Relaxed surfaces of NiGe (Pnma)

Miller indices refer to the conventional cell with roughly a = 5.3 Å, b = 3.4 Å, c = 5.8 Å. A slab's termination, or an adsorbate's site, needn't be the most stable one. Unless it was free, the lattice is the bulk crystal's, which may come from another functional.

A (011) slab with CO2H added as an adsorbate (CGe24HNi24O2), relaxed in RPBE with the first 24 atoms held:
52
Lattice="5.4494 6.8661 0 -5.4494 6.8661 0 0 0 22.0279" pbc="T T F"
Ge -0.977 4.128 5.819
Ge -1.748 7.561 5.819
Ge 3.701 7.561 5.819
Ge -0.977 10.994 5.819
Ni -0.037 2.076 6.745
Ni -2.688 5.509 6.745
Ni 2.762 5.509 6.745
Ni -0.037 8.942 6.745
Ni -0.074 6.188 6.935
Ni -2.65 9.621 6.935
Ni 2.799 9.621 6.935
Ni -0.074 13.054 6.935
Ge 1.03 4.152 7.667
Ge -3.755 7.585 7.667
Ge 1.695 7.585 7.667
Ge 1.03 11.018 7.667
Ge -1.083 2.546 8.804
Ge -1.642 5.979 8.804
Ge 3.808 5.979 8.804
Ge -1.083 9.412 8.804
Ni 0.036 0.554 9.609
Ni -2.76 3.987 9.609
Ni 2.689 3.987 9.609
Ni 0.036 7.42 9.609
Ni -0.044 4.522 9.932
Ni -2.696 7.961 9.911
Ni 2.763 7.959 9.907
Ni -0.034 11.397 9.924
Ge 1.085 2.533 10.732
Ge -3.806 5.974 10.728
Ge 1.646 5.962 10.714
Ge 1.091 9.408 10.702
Ge -1.711 4.353 11.864
Ge -1.035 7.794 11.869
Ge 4.396 7.798 11.857
Ge -1.713 11.229 11.856
Ni 0.06 5.755 12.579
Ni -2.801 9.187 12.602
Ni 2.628 9.203 12.626
Ni 0.059 12.627 12.576
Ni 0.034 9.876 12.749
Ni 0.023 2.997 12.786
Ni -2.759 6.433 12.797
Ni 2.684 6.417 12.79
Ge 1.731 4.384 13.701
Ge -4.482 7.812 13.705
Ge 0.995 7.804 13.709
Ge 1.729 11.256 13.704
H -0.947 6.646 15.349
C 0.457 7.896 15.721
O -0.585 7.121 16.127
O 1.07 8.599 16.486

A (011) slab with CO2H added as an adsorbate (CGe24HNi24O2), relaxed in RPBE with the first 24 atoms held:
52
Lattice="5.4494 6.8661 0 -5.4494 6.8661 0 0 0 22.0279" pbc="T T F"
Ge -0.977 4.128 5.819
Ge -1.748 7.561 5.819
Ge 3.701 7.561 5.819
Ge -0.977 10.994 5.819
Ni -0.037 2.076 6.745
Ni -2.688 5.509 6.745
Ni 2.762 5.509 6.745
Ni -0.037 8.942 6.745
Ni -0.074 6.188 6.935
Ni -2.65 9.621 6.935
Ni 2.799 9.621 6.935
Ni -0.074 13.054 6.935
Ge 1.03 4.152 7.667
Ge -3.755 7.585 7.667
Ge 1.695 7.585 7.667
Ge 1.03 11.018 7.667
Ge -1.083 2.546 8.804
Ge -1.642 5.979 8.804
Ge 3.808 5.979 8.804
Ge -1.083 9.412 8.804
Ni 0.036 0.554 9.609
Ni -2.76 3.987 9.609
Ni 2.689 3.987 9.609
Ni 0.036 7.42 9.609
Ni -0.022 4.528 9.886
Ni -2.691 7.972 9.895
Ni 2.755 7.963 9.91
Ni -0.02 11.409 9.934
Ge 1.083 2.538 10.72
Ge 1.641 5.973 10.724
Ge 1.061 9.394 10.716
Ge -3.784 6.002 10.776
Ge -1.681 4.34 11.83
Ge 4.407 7.792 11.828
Ge -1.703 11.224 11.841
Ge -1.052 7.753 11.853
Ni 0.083 5.731 12.561
Ni -2.807 9.184 12.581
Ni 2.64 9.183 12.579
Ni 0.047 12.635 12.598
Ni 0.037 2.997 12.775
Ni 2.695 6.432 12.783
Ni -0.048 9.786 12.788
Ni -2.731 6.398 12.973
Ge 1.641 11.163 13.587
Ge 1.758 4.373 13.706
Ge -4.542 7.809 13.717
Ge 0.988 7.792 13.716
C -2.387 5.972 14.847
O -2.934 4.906 15.324
H -1.232 7.39 15.307
O -1.662 6.629 15.757

A (011) slab with CO2H added as an adsorbate (CGe24HNi24O2), relaxed in RPBE with the first 24 atoms held:
52
Lattice="5.4494 6.8661 0 -5.4494 6.8661 0 0 0 22.0279" pbc="T T F"
Ge -0.977 4.128 5.819
Ge -1.748 7.561 5.819
Ge 3.701 7.561 5.819
Ge -0.977 10.994 5.819
Ni -0.037 2.076 6.745
Ni -2.688 5.509 6.745
Ni 2.762 5.509 6.745
Ni -0.037 8.942 6.745
Ni -0.074 6.188 6.935
Ni -2.65 9.621 6.935
Ni 2.799 9.621 6.935
Ni -0.074 13.054 6.935
Ge 1.03 4.152 7.667
Ge -3.755 7.585 7.667
Ge 1.695 7.585 7.667
Ge 1.03 11.018 7.667
Ge -1.083 2.546 8.804
Ge -1.642 5.979 8.804
Ge 3.808 5.979 8.804
Ge -1.083 9.412 8.804
Ni 0.036 0.554 9.609
Ni -2.76 3.987 9.609
Ni 2.689 3.987 9.609
Ni 0.036 7.42 9.609
Ni -0.031 4.528 9.921
Ni -2.7 7.959 9.892
Ni 2.745 7.976 9.935
Ni -0.029 11.403 9.884
Ge 1.077 2.532 10.715
Ge -3.809 5.971 10.713
Ge 1.67 5.958 10.708
Ge 1.068 9.439 10.792
Ge -1.685 4.351 11.828
Ge -1.037 7.767 11.831
Ge 4.421 7.776 11.849
Ge -1.651 11.162 11.854
Ni -2.821 9.144 12.539
Ni 0.093 5.729 12.566
Ni 2.684 9.201 12.645
Ni 0.088 12.603 12.572
Ni 0.019 2.978 12.781
Ni 2.761 6.342 12.787
Ni -2.759 6.44 12.765
Ni 0.056 9.801 12.952
Ge 1.074 7.718 13.596
Ge 1.757 4.326 13.673
Ge -4.485 7.798 13.722
Ge 1.833 11.272 13.698
O -0.615 9.779 14.992
O 0.451 7.821 15.493
C -0.281 8.855 15.769
H -0.633 8.891 16.817

A (011) slab with CO2H added as an adsorbate (CGe24HNi24O2), relaxed in RPBE with the first 24 atoms held:
52
Lattice="5.4494 6.8661 0 -5.4494 6.8661 0 0 0 22.0279" pbc="T T F"
Ge -0.977 4.128 5.819
Ge -1.748 7.561 5.819
Ge 3.701 7.561 5.819
Ge -0.977 10.994 5.819
Ni -0.037 2.076 6.745
Ni -2.688 5.509 6.745
Ni 2.762 5.509 6.745
Ni -0.037 8.942 6.745
Ni -0.074 6.188 6.935
Ni -2.65 9.621 6.935
Ni 2.799 9.621 6.935
Ni -0.074 13.054 6.935
Ge 1.03 4.152 7.667
Ge -3.755 7.585 7.667
Ge 1.695 7.585 7.667
Ge 1.03 11.018 7.667
Ge -1.083 2.546 8.804
Ge -1.642 5.979 8.804
Ge 3.808 5.979 8.804
Ge -1.083 9.412 8.804
Ni 0.036 0.554 9.609
Ni -2.76 3.987 9.609
Ni 2.689 3.987 9.609
Ni 0.036 7.42 9.609
Ni -0.013 4.542 9.881
Ni -2.691 7.977 9.936
Ni 2.745 7.973 9.885
Ni -0.053 11.378 9.93
Ge -3.79 5.957 10.627
Ge 1.077 2.561 10.748
Ge 1.643 5.982 10.737
Ge 1.097 9.399 10.753
Ge -1.643 4.34 11.849
Ge -1.001 7.829 11.851
Ge 4.352 7.831 11.862
Ge -1.732 11.208 11.862
Ni 0.038 12.658 12.452
Ni 0.074 5.764 12.606
Ni -2.805 9.189 12.647
Ni -2.712 6.422 12.661
Ni 2.643 9.242 12.707
Ni 2.671 6.439 12.813
Ni 0.026 9.873 12.806
Ni 0.04 2.961 12.859
Ge -4.428 7.702 13.626
Ge 1.662 11.37 13.625
Ge 1.742 4.387 13.741
Ge 0.955 7.821 13.747
O -3.921 4.981 15.682
O -4.498 7.224 15.652
C -4.227 6.102 16.201
H -4.267 6.11 17.309
